Relaxed point defects in Hf5BN4 (I4/m)

Each is one defect in a periodic cell, named by the atoms that it adds and removes. Nearby atoms may have rearranged, and its site needn't be the most stable one. Unless it was free, the lattice is the bulk crystal's, which may come from another functional.

Sn in place of one N atom (B8Hf40N31Sn), relaxed in r2SCAN:
80
Lattice="-7.2628 7.2628 0 7.2628 0 9.1281 14.5256 14.5256 18.2561" pbc="T T T"
N -1.478 4.357 2.325
Hf -5.074 7.963 2.311
Hf 1.468 2.896 4.588
N -2.194 6.534 4.566
Hf -0.016 7.292 4.576
Hf -2.917 8.726 4.563
N 0.739 5.071 4.666
N 4.37 1.442 6.836
Hf 3.624 3.629 6.835
N 2.903 5.821 6.847
B 0.015 7.265 6.847
Hf 2.189 7.963 6.819
Hf -0.704 9.445 6.848
N -1.478 11.62 6.805
Hf 0.717 5.087 6.857
N 6.504 2.156 9.129
Hf 5.641 4.269 9.129
Hf 2.911 5.799 9.129
N 5.031 6.553 9.129
N 2.245 7.927 9.129
Hf 4.343 8.727 9.129
Hf 1.488 9.92 9.129
Sn 0.784 12.362 9.129
Hf 5.092 6.547 11.405
B 7.262 7.277 11.437
N 4.366 8.701 11.418
Hf 6.541 9.455 11.436
Hf 3.619 10.909 11.411
N 5.826 11.638 11.41
Hf 2.183 15.232 11.409
N 8.721 2.842 11.457
N 2.945 13.111 11.453
Hf 7.95 5.07 11.672
N 8.002 12.334 13.593
B 10.889 3.629 13.687
Hf 10.203 5.814 13.705
N 9.463 7.998 13.691
N 6.523 9.458 13.693
Hf 8.731 10.159 13.67
B 10.889 10.892 13.7
Hf 5.789 11.597 13.67
N 5.069 13.797 13.692
Hf 4.346 15.989 13.695
Hf 7.95 12.333 15.715
N 8.721 10.105 15.929
N 10.208 13.111 15.934
B 7.262 14.539 15.949
Hf 12.355 6.547 15.982
N 11.629 8.701 15.969
Hf 10.882 10.909 15.976
Hf 9.445 15.232 15.978
Hf 6.541 16.718 15.95
N 5.826 18.901 15.976
Hf 14.454 7.502 18.257
N 13.762 9.524 18.257
B 10.898 10.898 18.257
Hf 13.086 11.605 18.257
Hf 10.443 13.19 18.257
N 12.439 13.821 18.257
Hf 14.525 14.501 18.257
N 9.465 15.321 18.257
Hf 11.621 15.994 18.257
Hf 8.707 17.451 18.257
B 10.836 18.139 18.257
N 7.999 19.593 18.257
N 15.96 10.16 20.535
Hf 15.242 12.35 20.53
B 14.541 14.528 20.539
Hf 13.821 16.708 20.539
N 10.165 20.347 20.54
Hf 12.373 13.828 20.566
N 11.633 15.967 20.55
Hf 10.886 18.154 20.551
Hf 17.466 13.076 22.809
Hf 14.51 14.555 22.81
N 16.725 15.261 22.823
N 13.785 16.721 22.822
Hf 13.052 18.86 22.844
Hf 19.636 13.828 25.077
N 15.96 17.423 25.107
